Relaxed point defects in LiGa2SbSe2 (P63mc)

Each is one defect in a periodic cell, named by the atoms that it adds and removes. Nearby atoms may have rearranged, and its site needn't be the most stable one. Unless it was free, the lattice is the bulk crystal's, which may come from another functional.

One Se vacancy (Ga24Li12Sb12Se23, charge +2), relaxed in r2SCAN+rVV10:
71
Lattice="12.3654 0 0 6.1827 10.7088 0 0 0 13.6498" pbc="T T T"
Ga 4.263 2.426 0.116
Ga 8.104 2.458 0.133
Ga 6.2 5.795 0.117
Li 10.216 5.92 0.072
Li 12.355 9.552 0.07
Sb 12.41 2.458 2.409
Sb 16.444 9.455 2.406
Se 4.16 2.378 2.537
Se 6.189 5.881 2.541
Sb 8.363 9.436 2.467
Se 8.2 2.424 2.556
Se 10.366 6.058 2.671
Se 12.333 9.417 2.684
Ga 10.196 1.262 3.249
Ga 2.202 1.218 3.3
Ga 6.214 8.167 3.298
Li 6.171 1.193 3.526
Li 8.254 4.79 3.526
Li 4.464 4.538 3.708
Ga 11.866 4.606 3.71
Ga 10.405 8.286 3.659
Ga 14.327 8.842 3.732
Sb 2.197 1.245 5.905
Sb 10.2 1.269 5.879
Sb 6.207 8.178 5.907
Se 12.33 4.84 5.988
Se 10.392 8.275 6.039
Se 14.385 8.337 6.008
Se 6.185 1.264 6.119
Se 8.155 4.714 6.097
Se 4.167 4.724 6.183
Ga 12.385 2.484 6.692
Ga 8.372 9.444 6.698
Ga 16.439 9.482 6.699
Ga 8.105 2.46 6.947
Ga 4.268 2.443 6.985
Ga 6.187 5.786 6.987
Li 10.198 5.917 6.999
Li 14.466 5.922 7.018
Li 12.346 9.595 7.032
Sb 12.357 2.511 9.306
Sb 8.347 9.436 9.314
Sb 16.375 9.452 9.308
Se 4.169 2.394 9.392
Se 8.172 2.437 9.359
Se 6.195 5.851 9.397
Se 10.36 6.006 9.54
Se 14.36 5.99 9.59
Se 12.347 9.479 9.585
Ga 10.162 1.267 10.045
Ga 2.167 1.241 10.064
Ga 6.178 8.168 10.072
Ga 12.336 4.922 10.345
Li 6.192 1.193 10.391
Li 4.113 4.754 10.364
Li 8.293 4.78 10.366
Ga 10.434 8.259 10.383
Ga 14.272 8.279 10.353
Sb 2.185 1.252 12.691
Sb 10.175 1.285 12.676
Sb 6.197 8.185 12.702
Se 12.307 4.846 12.778
Se 10.366 8.277 12.807
Se 14.374 8.346 12.783
Se 8.17 4.706 12.941
Se 6.195 1.246 12.977
Se 4.229 4.687 12.957
Li 14.49 5.91 13.25
Ga 12.365 2.524 13.411
Ga 16.391 9.48 13.409
Ga 8.371 9.447 13.476

One Se vacancy (Ga24Li12Sb12Se23, charge -2), loosely relaxed in r2SCAN+rVV10:
71
Lattice="12.3654 0 0 6.1827 10.7088 0 0 0 13.6498" pbc="T T T"
Li 10.22 5.883 0.029
Ga 8.092 2.436 0.125
Li 14.409 5.958 0.139
Ga 4.221 2.432 0.168
Ga 6.14 5.798 0.172
Li 12.352 9.506 0.278
Se 8.161 2.374 2.543
Sb 12.403 2.454 2.479
Se 10.331 5.879 2.532
Sb 16.409 9.431 2.48
Se 4.143 2.373 2.581
Se 6.149 5.844 2.589
Sb 8.544 9.269 2.62
Se 14.344 5.984 2.723
Se 12.307 9.356 2.864
Ga 10.191 1.245 3.245
Ga 2.175 1.111 3.292
Ga 6.247 8.189 3.282
Ga 12.292 4.905 3.444
Li 6.168 1.089 3.526
Li 8.297 4.749 3.492
Ga 14.291 8.272 3.539
Li 4.046 4.747 3.556
Ga 10.57 7.87 4.196
Sb 2.129 1.203 5.925
Sb 10.203 1.3 5.882
Se 12.238 4.993 5.886
Sb 6.373 8.297 5.917
Se 14.417 8.335 5.981
Se 6.144 1.311 6.142
Se 8.145 4.783 6.115
Se 4.147 4.778 6.154
Ga 8.994 9.278 6.456
Ga 12.387 2.647 6.578
Ga 16.474 9.469 6.651
Li 10.206 6.202 6.8
Ga 4.167 2.489 6.937
Ga 8.104 2.498 6.922
Ga 6.146 5.896 6.94
Li 14.379 5.966 6.925
Li 12.399 9.606 6.967
Sb 12.356 2.538 9.244
Sb 8.33 9.457 9.192
Sb 16.379 9.465 9.296
Se 4.118 2.423 9.384
Se 8.166 2.449 9.358
Se 6.15 5.9 9.385
Se 14.341 6.018 9.549
Se 10.373 6.065 9.459
Se 12.339 9.485 9.551
Ga 10.181 1.285 10.046
Ga 2.133 1.211 10.084
Ga 6.21 8.222 10.111
Li 8.278 4.83 10.306
Ga 12.33 4.925 10.327
Li 6.15 1.211 10.376
Li 4.074 4.782 10.387
Ga 10.357 8.325 10.385
Ga 14.276 8.294 10.367
Sb 2.166 1.211 12.725
Sb 10.19 1.27 12.69
Sb 6.218 8.196 12.748
Se 12.339 4.831 12.754
Se 10.381 8.275 12.796
Se 14.381 8.335 12.795
Se 8.095 4.692 12.914
Se 6.156 1.224 12.993
Se 4.148 4.708 12.994
Ga 12.371 2.512 13.501
Ga 16.403 9.468 13.501
Ga 8.402 9.418 13.641

One Se vacancy (Ga24Li12Sb12Se23, charge -1, atomic moments summing to 0.5 μB), relaxed in r2SCAN+rVV10:
71
Lattice="12.3654 0 0 6.1827 10.7088 0 0 0 13.6498" pbc="T T T"
Ga 4.282 2.407 0.141
Ga 6.238 5.799 0.143
Ga 8.13 2.438 0.152
Li 10.227 5.959 0.19
Li 12.319 9.536 0.198
Sb 16.133 9.232 2.546
Sb 8.243 9.512 2.466
Se 4.216 2.309 2.558
Se 8.19 2.401 2.559
Sb 12.4 2.842 2.558
Se 6.287 5.858 2.565
Se 10.462 6.01 2.737
Se 12.347 9.373 2.762
Ga 10.265 1.195 3.135
Ga 2.09 1.34 3.218
Ga 6.079 8.195 3.227
Ga 12.756 5.426 3.547
Ga 10.343 8.286 3.495
Li 6.25 1.071 3.574
Li 4.382 4.587 3.611
Li 8.404 4.746 3.556
Ga 14.026 7.719 3.558
Sb 10.193 1.275 5.815
Sb 2.16 1.28 5.863
Sb 6.179 8.206 5.873
Se 10.333 8.306 5.941
Se 12.421 4.914 5.986
Se 14.384 8.236 5.989
Se 8.169 4.705 6.143
Se 6.188 1.243 6.179
Se 4.173 4.731 6.155
Ga 12.346 2.582 6.607
Ga 16.35 9.475 6.614
Ga 8.352 9.472 6.653
Li 10.284 5.944 6.91
Li 12.371 9.481 6.93
Ga 4.246 2.444 6.957
Ga 8.138 2.432 6.971
Ga 6.188 5.813 6.956
Li 14.452 5.95 7.079
Sb 12.33 2.528 9.259
Sb 8.324 9.461 9.293
Sb 16.345 9.471 9.262
Se 4.152 2.408 9.384
Se 8.193 2.419 9.406
Se 6.186 5.877 9.384
Se 10.36 6.02 9.513
Se 12.33 9.454 9.546
Se 14.373 5.982 9.651
Ga 10.196 1.249 10.137
Ga 2.132 1.275 10.07
Ga 6.139 8.202 10.074
Li 6.177 1.171 10.367
Li 4.13 4.755 10.401
Li 8.291 4.791 10.356
Ga 12.326 4.912 10.355
Ga 10.401 8.27 10.38
Ga 14.274 8.291 10.365
Sb 2.163 1.294 12.7
Sb 6.164 8.196 12.71
Sb 10.244 1.24 12.786
Se 12.284 4.866 12.774
Se 10.326 8.302 12.803
Se 14.343 8.367 12.782
Se 8.197 4.698 12.94
Se 6.209 1.233 12.959
Se 4.237 4.694 13.006
Li 14.462 5.934 13.34
Ga 8.324 9.485 13.49
Ga 12.393 2.573 13.594
Ga 16.37 9.428 13.593

One Se vacancy (Ga24Li12Sb12Se23, charge +1, atomic moments summing to 0.4 μB), relaxed in r2SCAN+rVV10:
71
Lattice="12.3654 0 0 6.1827 10.7088 0 0 0 13.6498" pbc="T T T"
Ga 4.252 2.463 0.129
Ga 8.109 2.453 0.132
Ga 6.18 5.794 0.125
Li 10.241 5.874 0.097
Li 14.462 5.929 0.12
Li 12.384 9.565 0.113
Sb 8.259 9.498 2.441
Sb 12.363 2.483 2.459
Se 6.203 5.846 2.549
Sb 16.374 9.431 2.467
Se 4.168 2.429 2.553
Se 8.191 2.411 2.554
Se 10.395 5.897 2.738
Se 14.391 5.967 2.711
Se 12.397 9.491 2.775
Ga 10.448 8.224 2.905
Ga 10.181 1.237 3.255
Ga 2.194 1.291 3.289
Ga 6.151 8.134 3.283
Li 6.163 1.25 3.57
Li 4.126 4.774 3.566
Li 8.246 4.753 3.554
Ga 12.444 4.864 3.556
Ga 14.323 8.209 3.556
Sb 2.194 1.22 5.902
Sb 10.192 1.246 5.877
Sb 6.221 8.193 5.902
Se 12.404 4.826 5.969
Se 14.342 8.282 5.974
Se 6.165 1.262 6.146
Se 4.185 4.729 6.143
Se 8.165 4.716 6.114
Ga 8.501 9.368 6.614
Ga 12.372 2.496 6.671
Ga 16.372 9.44 6.664
Ga 8.111 2.447 6.951
Ga 4.24 2.472 6.973
Ga 6.177 5.794 6.971
Li 14.474 5.928 6.999
Li 10.286 5.644 7.087
Li 12.541 9.663 7.133
Sb 12.363 2.509 9.298
Sb 8.387 9.42 9.274
Sb 16.371 9.433 9.29
Se 4.171 2.415 9.387
Se 8.193 2.423 9.368
Se 6.202 5.842 9.387
Se 10.392 5.998 9.586
Se 14.377 5.982 9.574
Se 12.369 9.468 9.65
Ga 2.179 1.236 10.041
Ga 6.194 8.165 10.04
Ga 10.186 1.243 10.067
Li 6.189 1.211 10.401
Li 4.11 4.77 10.386
Li 8.295 4.771 10.375
Ga 12.388 4.906 10.388
Ga 14.306 8.241 10.405
Ga 10.437 8.259 10.433
Sb 2.183 1.276 12.671
Sb 10.189 1.261 12.7
Sb 6.178 8.182 12.674
Se 12.366 4.843 12.808
Se 14.385 8.298 12.821
Se 8.159 4.707 12.944
Se 10.343 8.287 12.864
Se 6.18 1.263 12.984
Se 4.183 4.725 12.968
Ga 8.315 9.482 13.447
Ga 12.371 2.52 13.47
Ga 16.388 9.456 13.482

One Se vacancy (Ga24Li12Sb12Se23), relaxed in r2SCAN+rVV10:
71
Lattice="12.3654 0 0 6.1827 10.7088 0 0 0 13.6498" pbc="T T T"
Ga 4.281 2.405 0.136
Ga 8.125 2.438 0.138
Ga 6.24 5.797 0.137
Li 10.218 5.973 0.184
Li 12.31 9.53 0.205
Sb 12.394 2.748 2.526
Sb 16.21 9.303 2.513
Sb 8.26 9.503 2.454
Se 4.205 2.31 2.553
Se 8.179 2.418 2.559
Se 6.286 5.876 2.559
Se 10.448 6.027 2.734
Se 12.362 9.367 2.772
Ga 10.192 1.247 3.24
Ga 2.111 1.307 3.235
Ga 6.112 8.199 3.244
Ga 12.677 5.369 3.547
Ga 14.07 7.771 3.547
Ga 10.342 8.302 3.511
Li 6.228 1.071 3.581
Li 8.398 4.762 3.567
Li 4.501 4.524 3.668
Sb 2.167 1.276 5.868
Sb 10.193 1.269 5.876
Sb 6.179 8.198 5.877
Se 10.318 8.314 5.946
Se 12.415 4.903 5.98
Se 14.374 8.236 5.98
Se 8.167 4.71 6.138
Se 6.182 1.248 6.174
Se 4.168 4.731 6.171
Ga 12.369 2.573 6.627
Ga 16.354 9.444 6.631
Ga 8.337 9.475 6.667
Li 10.279 5.95 6.91
Li 12.357 9.489 6.934
Ga 4.247 2.447 6.968
Ga 8.113 2.449 6.973
Ga 6.186 5.807 6.965
Li 14.449 5.948 7.104
Sb 12.335 2.54 9.268
Sb 8.323 9.463 9.299
Sb 16.341 9.457 9.269
Se 4.152 2.404 9.388
Se 8.184 2.426 9.4
Se 6.193 5.872 9.387
Se 10.357 6.027 9.508
Se 12.33 9.466 9.542
Se 14.373 5.984 9.686
Ga 2.133 1.275 10.071
Ga 10.188 1.253 10.097
Ga 6.145 8.193 10.071
Li 6.177 1.172 10.376
Li 4.146 4.747 10.398
Li 8.299 4.794 10.359
Ga 12.311 4.924 10.365
Ga 10.407 8.276 10.376
Ga 14.259 8.3 10.375
Sb 2.165 1.293 12.698
Sb 10.226 1.252 12.745
Sb 6.17 8.189 12.703
Se 12.263 4.856 12.786
Se 10.326 8.305 12.798
Se 14.343 8.385 12.795
Se 8.201 4.698 12.946
Se 6.208 1.221 12.974
Se 4.255 4.682 12.997
Li 14.478 5.918 13.133
Ga 16.382 9.448 13.544
Ga 8.326 9.484 13.477
Ga 12.378 2.553 13.551
